Relaxed structures: I4/mcm Hf2Si(211) on F-43m BeS(110)

3 cells of Hf2Si(211) on 8 of BeS(110), with [01-1] along [1-1-1]; the film is strained by +2.0% and +1.0% in the plane and −0.6% along its normal. The learned potential PET-MAD placed the film on the substrate, for up to three pairs of terminations. DFT then relaxed up to 6 Å on each side of the interface, with the rest of the substrate held and the rest of the film rigid, and the same atoms of each slab alone.

The interface (88 Be, 60 Hf, 88 S and 30 Si atoms), relaxed in r2SCAN+rVV10:
266
Lattice="6.8798 4.8647 0 -6.8798 14.5942 0 0 0 44.8" pbc="T T F"
S 1.717 3.59 7.272
S -1.723 8.455 7.272
S 1.717 8.455 7.272
S 5.157 8.455 7.272
S -5.162 13.319 7.272
S -1.723 13.319 7.272
S 1.717 13.319 7.272
S -1.723 18.184 7.272
Be -0.002 4.526 7.763
Be 3.438 4.526 7.763
Be -3.442 9.39 7.763
Be -0.002 9.39 7.763
Be 3.438 9.39 7.763
Be -3.442 14.255 7.763
Be -0.002 14.255 7.763
Be -0.002 19.12 7.763
Be 1.722 2.434 9.022
Be -1.718 7.299 9.022
Be 1.722 7.299 9.022
Be 5.162 7.299 9.022
Be -5.158 12.164 9.022
Be -1.718 12.164 9.022
Be 1.722 12.164 9.022
Be -1.718 17.029 9.022
S 0.002 1.22 9.08
S 0.002 6.085 9.08
S 3.441 6.085 9.08
S -3.438 10.949 9.08
S 0.002 10.949 9.08
S 3.441 10.949 9.08
S -3.438 15.814 9.08
S 0.002 15.814 9.08
S 1.72 3.641 10.778
Be 0.001 4.861 10.808
Be 3.441 4.861 10.808
S -1.72 8.506 10.778
S 1.72 8.506 10.778
S 5.16 8.506 10.778
Be -3.439 9.726 10.808
Be 0.001 9.726 10.808
Be 3.441 9.726 10.808
S -5.159 13.371 10.778
S -1.719 13.371 10.778
S 1.72 13.371 10.778
Be -6.879 14.591 10.808
Be -3.439 14.591 10.808
Be 0.001 14.591 10.808
S -1.719 18.235 10.778
S 0 1.216 12.502
Be 1.72 2.432 12.502
S 0 6.081 12.502
S 3.44 6.081 12.502
Be -1.72 7.297 12.502
Be 1.72 7.297 12.502
Be 5.16 7.297 12.502
S -3.44 10.946 12.502
S 0 10.946 12.502
S 3.44 10.946 12.502
Be -5.16 12.162 12.502
Be -1.72 12.162 12.502
Be 1.72 12.162 12.502
S -3.44 15.81 12.502
S 0 15.81 12.502
Be -1.72 17.026 12.502
Be 0 0 14.222
S -1.72 3.649 14.222
S 1.72 3.648 14.222
S 5.16 3.648 14.222
Be 0 4.865 14.222
Be 3.44 4.865 14.222
S -1.72 8.513 14.222
S 1.72 8.513 14.222
Be -3.44 9.729 14.222
Be 0 9.729 14.222
Be 3.44 9.729 14.222
S -5.16 13.378 14.222
S -1.72 13.378 14.222
S 1.72 13.378 14.222
Be -3.44 14.594 14.222
Be 0 14.594 14.222
S 0 1.216 15.941
Be 1.72 2.432 15.941
S 0 6.081 15.941
S 3.44 6.081 15.941
Be -1.72 7.297 15.941
Be 1.72 7.297 15.941
Be 5.16 7.297 15.941
S -3.44 10.946 15.941
S 0 10.946 15.941
S 3.44 10.946 15.941
Be -5.16 12.162 15.941
Be -1.72 12.162 15.941
Be 1.72 12.162 15.941
S -3.44 15.81 15.941
S 0 15.81 15.941
Be -1.72 17.026 15.941
Be 0 0 17.661
S -1.72 3.648 17.661
S 1.72 3.648 17.661
S 5.16 3.649 17.661
Be 0 4.865 17.661
Be 3.44 4.865 17.661
S -1.72 8.513 17.661
S 1.72 8.513 17.661
Be -3.44 9.729 17.661
Be 0 9.729 17.661
Be 3.44 9.729 17.661
S -5.16 13.378 17.661
S -1.72 13.378 17.661
S 1.72 13.378 17.661
Be -3.44 14.594 17.661
Be 0 14.594 17.661
S 0 1.216 19.381
Be 1.72 2.432 19.381
S 0 6.081 19.381
S 3.44 6.081 19.381
Be -1.72 7.297 19.381
Be 1.72 7.297 19.381
Be 5.16 7.297 19.381
S -3.44 10.946 19.381
S 0 10.946 19.381
S 3.44 10.946 19.381
Be -5.16 12.162 19.381
Be -1.72 12.162 19.381
Be 1.72 12.162 19.381
S -3.44 15.81 19.381
S 0 15.81 19.381
Be -1.72 17.026 19.381
Be 0.01 0.046 21.134
S -1.715 3.65 21.1
S 1.741 3.657 21.141
S 5.172 3.691 21.069
Be 0.011 4.851 21.092
Be 3.45 4.897 21.127
S -1.731 8.508 21.067
S 1.708 8.498 21.121
Be -3.446 9.727 21.098
Be -0.012 9.725 21.112
Be 3.426 9.697 21.063
S -5.161 13.409 21.063
S -1.722 13.382 21.103
S 1.716 13.375 21.062
Be -3.437 14.608 21.114
Be 0.006 14.58 21.07
Be -1.774 7.225 22.712
S 3.377 10.922 22.738
Be 1.668 12.117 22.736
Be -5.167 12.161 22.732
S 0.016 15.816 22.735
Be -1.673 16.99 22.698
S 0.009 6.089 22.81
S -0.03 10.914 22.845
S -3.44 10.985 22.827
Be -1.699 12.157 22.802
S -3.394 15.835 22.846
S 0.016 1.31 22.907
Be 1.784 2.455 22.877
S 3.453 6.12 22.874
Be 1.707 7.3 22.863
Be 5.156 7.359 22.864
S -1.807 8.471 24.342
S 1.663 13.41 24.329
S -5.093 13.499 24.307
Be -3.529 9.66 24.418
S -1.621 18.146 24.37
S -1.76 3.822 24.519
Be -0.003 4.98 24.543
Be 3.347 9.86 24.491
Be 0.039 14.655 24.466
Be 6.874 4.867 24.565
Be 3.795 4.959 24.612
S -1.661 13.388 24.566
Be -3.356 14.604 24.601
S 1.607 8.464 24.701
Be -0.224 9.79 24.682
S 1.802 3.688 24.766
Si 4.948 6.061 26.342
Si 2.946 11.035 26.328
Si 0.438 15.845 26.337
Hf 2.793 2.023 26.52
Hf 0.504 6.959 26.541
Hf -1.702 11.688 26.573
Hf -0.238 3.558 26.723
Hf 3.531 8.35 26.809
Hf -2.316 8.402 26.793
Hf -4.839 13.229 26.753
Hf 1.287 13.114 26.852
Hf -1.137 17.998 26.907
Hf -1.863 14.599 27.157
Si 0.4 0.813 27.317
Hf 2.72 4.907 27.271
Hf 0.554 9.82 27.305
Si -4.135 10.551 27.314
Si -1.809 5.729 27.481
Si 0.45 5.32 28.738
Si -4.144 15.034 28.728
Si -1.789 10.17 28.774
Hf 5.065 6.139 28.993
Hf 2.802 11.015 29.017
Hf 0.483 15.852 29.002
Hf 2.041 7.579 29.249
Hf -0.271 12.44 29.253
Hf -2.619 17.295 29.278
Hf 1.148 2.675 29.355
Hf -3.403 12.391 29.361
Hf -1.075 7.541 29.452
Hf -1.853 4.104 29.737
Hf -4.145 8.982 29.711
Hf -6.461 13.828 29.709
Si 2.719 4.945 29.985
Si 0.457 9.813 30.017
Si -1.865 14.67 29.96
Si 4.996 4.56 31.248
Si 2.703 9.424 31.248
Si 0.41 14.289 31.248
Hf 0.407 5.399 31.488
Hf -1.886 10.264 31.488
Hf -4.18 15.129 31.488
Hf -0.333 1.965 31.803
Hf -2.627 6.83 31.803
Hf -4.92 11.695 31.803
Hf 3.413 6.793 31.952
Hf 1.12 11.658 31.952
Hf -1.173 16.523 31.952
Hf 2.671 3.348 32.269
Hf 0.378 8.213 32.269
Hf -1.915 13.077 32.269
Si -1.921 4.198 32.511
Si -4.214 9.063 32.511
Si -6.507 13.928 32.511
Si 0.345 3.819 33.762
Si -1.948 8.684 33.762
Si -4.241 13.548 33.762
Hf 4.93 4.64 34.058
Hf 2.637 9.505 34.058
Hf 0.344 14.369 34.058
Hf 1.883 6.11 34.369
Hf -0.41 10.974 34.369
Hf -2.703 15.839 34.369
Hf 1.063 1.187 34.488
Hf -1.23 6.051 34.488
Hf -3.524 10.916 34.488
Hf 4.892 7.457 34.788
Hf 2.599 12.322 34.788
Hf 0.306 17.186 34.788
Si 2.576 3.472 35.011
Si 0.283 8.336 35.011
Si -2.011 13.201 35.011
Si 2.637 7.944 36.435
Si 0.344 12.809 36.435
Si -1.949 17.673 36.435
Hf 0.251 3.886 36.517
Hf -2.043 8.751 36.517
Hf -4.336 13.616 36.517
Hf 3.265 5.307 36.919
Hf 6.442 5.344 36.859
Hf 0.972 10.171 36.919
Hf 4.149 10.209 36.859
Hf -1.322 15.036 36.919
Hf 1.856 15.073 36.859
Hf 2.528 1.911 37.186
Hf 0.234 6.775 37.186
Hf -2.059 11.64 37.186
Si 4.877 7.504 37.565
Si 2.584 12.369 37.565
Si 0.291 17.233 37.565

The strained slab of I4/mcm Hf2Si(211) alone (60 Hf and 30 Si atoms), relaxed in r2SCAN+rVV10:
90
Lattice="6.8798 4.8647 0 -6.8798 14.5942 0 0 0 25.6" pbc="T T F"
Si 5.029 6.188 7.111
Si 2.735 11.052 7.111
Si 0.442 15.917 7.111
Hf 2.872 2.055 7.495
Hf 0.579 6.92 7.495
Hf -1.714 11.785 7.495
Hf -0.173 3.54 7.722
Hf -2.466 8.405 7.722
Hf -4.759 13.27 7.722
Hf 3.524 8.343 7.828
Hf 1.231 13.208 7.828
Hf -1.063 18.072 7.828
Hf 2.808 4.939 8.166
Hf 0.515 9.804 8.166
Hf -1.778 14.668 8.166
Si 0.445 0.874 8.262
Si -1.849 5.739 8.262
Si -4.142 10.603 8.262
Si 0.486 5.345 9.671
Si -1.808 10.21 9.671
Si -4.101 15.074 9.671
Hf 5.064 6.203 9.895
Hf 2.771 11.068 9.895
Hf 0.477 15.933 9.895
Hf 2.006 7.638 10.201
Hf -0.287 12.502 10.201
Hf -2.58 17.367 10.201
Hf 1.202 2.708 10.31
Hf -1.092 7.573 10.31
Hf -3.385 12.438 10.31
Hf -1.858 4.159 10.626
Hf -4.151 9.023 10.626
Hf -6.444 13.888 10.626
Si 2.725 4.999 10.919
Si 0.431 9.864 10.919
Si -1.862 14.728 10.919
Si 4.998 4.616 12.168
Si 2.705 9.481 12.168
Si 0.411 14.346 12.168
Hf 0.408 5.456 12.408
Hf -1.885 10.321 12.408
Hf -4.178 15.186 12.408
Hf -0.332 2.022 12.723
Hf -2.625 6.887 12.723
Hf -4.918 11.752 12.723
Hf 3.415 6.85 12.872
Hf 1.122 11.715 12.872
Hf -1.171 16.58 12.872
Hf 2.673 3.405 13.189
Hf 0.38 8.27 13.189
Hf -1.914 13.134 13.189
Si -1.919 4.255 13.431
Si -4.212 9.12 13.431
Si -6.506 13.985 13.431
Si 0.347 3.876 14.682
Si -1.946 8.74 14.682
Si -4.24 13.605 14.682
Hf 4.932 4.697 14.978
Hf 2.638 9.561 14.978
Hf 0.345 14.426 14.978
Hf 1.885 6.166 15.289
Hf -0.408 11.031 15.289
Hf -2.701 15.896 15.289
Hf 1.064 1.244 15.408
Hf -1.229 6.108 15.408
Hf -3.522 10.973 15.408
Hf 4.894 7.514 15.708
Hf 2.601 12.378 15.708
Hf 0.308 17.243 15.708
Si 2.578 3.528 15.931
Si 0.284 8.393 15.931
Si -2.009 13.258 15.931
Hf 0.252 3.943 17.436
Si 2.639 8.001 17.355
Hf -2.041 8.808 17.436
Si 0.346 12.865 17.355
Hf -4.334 13.673 17.436
Si -1.948 17.73 17.355
Hf 3.267 5.364 17.839
Hf 6.444 5.401 17.779
Hf 0.973 10.228 17.839
Hf 4.151 10.265 17.779
Hf -1.32 15.093 17.839
Hf 1.858 15.13 17.779
Hf 2.529 1.968 18.106
Hf 0.236 6.832 18.106
Hf -2.057 11.697 18.106
Si 4.879 7.561 18.485
Si 2.586 12.426 18.485
Si 0.292 17.29 18.485
